Relaxed surfaces of CrVGaN (Pnma)

Miller indices refer to the conventional cell with roughly a = 12.8 Å, b = 2.9 Å, c = 5.0 Å. A slab's termination, or an adsorbate's site, needn't be the most stable one. Unless it was free, the lattice is the bulk crystal's, which may come from another functional.

A (001) slab (12 Cr, 12 Ga, 12 N and 12 V atoms, net moment 2 μB), relaxed in r2SCAN:
48
Lattice="2.9262 0 0 0 12.888 0 0 0 30.2083" pbc="T T F"
Ga 2.195 9.675 7.392
Cr 0.732 11.807 8.155
V 0.732 7.606 8.274
N 2.195 0.04 8.867
N 2.195 6.391 8.874
Cr 0.732 5.31 9.645
V 0.732 1.042 9.752
Ga 0.732 9.714 9.809
Ga 2.195 3.204 10.412
Cr 2.195 7.574 10.598
V 2.195 11.803 10.587
N 0.732 0.012 11.406
N 0.732 6.417 11.374
Cr 2.195 1.169 12.197
V 2.195 5.355 12.196
Ga 2.195 9.652 12.236
Ga 0.732 3.243 12.959
V 0.732 7.532 13.059
Cr 0.732 11.725 13.085
N 2.195 0.005 13.855
N 2.195 6.437 13.883
V 0.732 1.103 14.673
Cr 0.732 5.277 14.655
Ga 0.732 9.674 14.727
Ga 2.195 3.214 15.482
V 2.195 11.785 15.535
Cr 2.195 7.611 15.553
N 0.732 6.451 16.325
N 0.732 12.883 16.353
Cr 2.195 1.163 17.123
V 2.195 5.356 17.149
Ga 2.195 9.645 17.249
Ga 0.732 3.236 17.973
V 0.732 7.533 18.012
Cr 0.732 11.719 18.012
N 2.195 6.471 18.834
N 2.195 12.876 18.802
V 0.732 1.085 19.621
Cr 0.732 5.314 19.611
Ga 0.732 9.684 19.796
Ga 2.195 3.174 20.399
V 2.195 11.846 20.457
Cr 2.195 7.578 20.563
N 0.732 6.497 21.334
N 0.732 12.848 21.341
V 2.195 5.282 21.934
Cr 2.195 1.081 22.053
Ga 0.732 3.213 22.817

A (011) slab (20 Cr, 20 Ga, 20 N and 20 V atoms), relaxed in r2SCAN:
80
Lattice="5.7552 0 0 0 12.888 0 0 0 28.0215" pbc="T T F"
Ga 2.866 9.656 7.387
Ga 5.744 9.676 7.386
Cr 1.413 7.59 8.154
Cr 4.291 11.742 8.154
V 4.295 7.582 8.309
V 1.417 11.75 8.309
N 2.828 0.04 8.929
N 5.717 0.033 8.937
N 2.84 6.41 8.937
N 5.705 6.404 8.929
V 1.388 1.02 9.826
Cr 4.281 1.139 9.787
Cr 1.403 5.304 9.787
V 4.266 5.424 9.826
Ga 1.341 9.648 9.868
Ga 4.219 9.683 9.868
Ga 2.82 3.235 10.481
Ga 5.698 3.209 10.481
Cr 5.635 7.601 10.645
Cr 2.757 11.731 10.645
V 2.764 7.534 10.672
V 5.641 11.797 10.672
N 1.35 0.026 11.49
N 4.228 6.417 11.49
N 1.328 6.457 11.503
N 4.206 12.875 11.503
V 5.646 1.094 12.341
Cr 2.823 1.163 12.34
Cr 5.7 5.281 12.34
V 2.768 5.35 12.341
Ga 2.749 9.663 12.352
Ga 5.626 9.668 12.352
Ga 1.34 3.227 13.111
Ga 4.218 3.217 13.111
V 1.292 7.537 13.177
Cr 4.154 7.604 13.154
Cr 1.276 11.728 13.154
V 4.17 11.795 13.178
N 2.715 0.004 13.998
N 2.746 6.448 14.024
N 5.593 6.44 13.998
N 5.623 12.884 14.024
V 4.169 1.093 14.844
V 1.292 5.351 14.844
Cr 1.307 1.16 14.867
Cr 4.185 5.284 14.867
Ga 1.244 9.661 14.911
Ga 4.121 9.671 14.911
Ga 2.713 3.22 15.67
Ga 5.59 3.225 15.67
V 5.571 7.538 15.681
Cr 2.639 7.607 15.681
Cr 5.516 11.725 15.682
V 2.693 11.794 15.681
N 4.133 0.013 16.519
N 1.255 6.431 16.519
N 4.111 6.471 16.532
N 1.234 12.862 16.532
V 2.698 1.091 17.35
V 5.575 5.354 17.35
Cr 5.582 1.157 17.376
Cr 2.704 5.287 17.376
Ga 2.641 9.679 17.54
Ga 5.519 9.653 17.54
Ga 1.242 3.24 18.154
Ga 4.12 3.205 18.154
V 4.073 7.464 18.195
Cr 1.18 7.584 18.235
Cr 4.058 11.749 18.235
V 1.196 11.868 18.195
N 2.634 6.484 19.092
N 5.499 6.478 19.084
N 5.511 12.848 19.092
N 2.621 12.855 19.084
V 1.167 1.138 19.713
V 4.044 5.306 19.713
Cr 4.048 1.146 19.867
Cr 1.171 5.298 19.867
Ga 2.595 3.212 20.635
Ga 5.473 3.232 20.635

A (101) slab (12 Cr, 12 Ga, 12 N and 12 V atoms, net moment 2.3 μB), relaxed in r2SCAN:
48
Lattice="2.9262 0 0 0 13.808 0 0 0 28.4385" pbc="T T F"
Cr 2.195 9.994 7.385
Cr 0.732 1.015 8.119
Ga 2.195 12.581 8.075
N 2.195 2.317 8.379
N 0.732 9.123 8.356
Ga 2.195 5.835 8.747
V 0.732 3.547 8.898
V 2.195 8.446 9.493
V 0.732 10.8 9.584
V 2.195 1.811 10.399
Ga 0.732 13.364 10.381
N 2.195 10.018 10.724
N 0.732 3.14 10.784
Ga 0.732 6.721 11.018
Cr 2.195 4.491 11.12
Cr 0.732 9.213 11.876
Cr 2.195 11.697 11.901
Ga 2.195 0.392 12.708
Cr 0.732 2.632 12.771
N 0.732 10.894 13.04
N 2.195 4.001 13.067
V 0.732 5.335 13.414
Ga 2.195 7.595 13.402
V 2.195 10.189 14.209
V 0.732 12.512 14.23
Ga 0.732 1.298 15.036
V 2.195 3.558 15.025
N 0.732 4.892 15.371
N 2.195 11.807 15.398
Cr 2.195 6.261 15.667
Ga 0.732 8.502 15.73
Cr 0.732 11.005 16.538
Cr 2.195 13.488 16.562
Cr 0.732 4.402 17.318
Ga 2.195 2.173 17.421
N 2.195 5.753 17.655
N 0.732 12.684 17.715
V 0.732 7.082 18.039
Ga 2.195 9.337 18.057
V 0.732 0.447 18.946
V 2.195 11.901 18.854
V 2.195 5.346 19.541
Ga 0.732 3.059 19.692
N 0.732 6.577 20.059
N 2.195 13.578 20.083
Cr 2.195 7.878 20.319
Ga 0.732 10.121 20.363
Cr 0.732 12.708 21.054

A (102) slab (20 Cr, 20 Ga, 20 N and 20 V atoms, net moment 1.8 μB), relaxed in r2SCAN:
80
Lattice="2.9262 0 0 0 26.2481 0 0 0 26.7555" pbc="T T F"
N 0.732 20.54 7.518
Ga 0.732 10.896 7.58
Ga 2.195 24.007 7.648
Cr 0.732 26.221 7.99
V 2.195 13.068 8.079
V 2.195 19.816 8.348
Cr 0.732 6.395 8.398
N 2.195 1.217 8.452
N 0.732 14.366 8.454
V 0.732 22.026 8.73
Cr 2.195 8.996 8.75
Cr 2.195 15.555 9.027
V 0.732 2.339 9.154
Ga 2.195 4.518 9.412
Ga 0.732 17.771 9.394
N 0.732 8.005 9.661
N 2.195 21.141 9.775
Ga 2.195 11.272 10
Ga 0.732 24.458 10.01
V 2.195 0.421 10.36
Cr 0.732 13.498 10.363
V 2.195 7.063 10.691
Cr 0.732 20.103 10.782
N 2.195 14.78 10.906
N 0.732 1.664 10.959
V 0.732 9.357 11.173
Cr 2.195 22.565 11.248
Cr 2.195 2.94 11.541
V 0.732 15.971 11.52
Ga 0.732 5.12 11.873
Ga 2.195 18.179 11.862
N 2.195 8.445 12.172
N 0.732 21.566 12.154
Ga 0.732 11.761 12.382
Ga 2.195 24.925 12.398
Cr 0.732 0.828 12.843
V 2.195 13.99 12.777
Cr 0.732 7.44 13.13
V 2.195 20.548 13.153
N 2.195 2.105 13.39
N 0.732 15.23 13.366
Cr 2.195 9.895 13.625
V 0.732 23.035 13.603
Cr 2.195 16.506 13.913
V 0.732 3.345 13.979
Ga 2.195 5.574 14.374
Ga 0.732 18.657 14.357
N 0.732 8.89 14.583
N 2.195 22.016 14.602
Ga 2.195 12.214 14.883
Ga 0.732 25.404 14.894
V 2.195 1.363 15.235
Cr 0.732 14.395 15.214
Cr 0.732 21.017 15.507
V 2.195 7.978 15.582
N 0.732 2.554 15.85
N 2.195 15.67 15.797
Cr 2.195 23.479 15.973
V 0.732 10.272 16.065
Cr 2.195 3.837 16.393
V 0.732 16.914 16.396
Ga 2.195 19.124 16.746
Ga 0.732 6.063 16.755
N 0.732 22.442 16.981
N 2.195 9.329 17.095
Ga 0.732 12.816 17.344
Ga 2.195 25.812 17.362
V 2.195 14.995 17.601
Cr 0.732 1.78 17.729
Cr 0.732 8.339 18.005
V 2.195 21.557 18.026
N 2.195 2.969 18.302
N 0.732 16.117 18.303
Cr 2.195 10.94 18.357
V 0.732 23.767 18.407
V 0.732 4.266 18.677
Cr 2.195 17.362 18.766
Ga 0.732 19.576 19.107
Ga 2.195 6.438 19.175
N 2.195 23.043 19.237
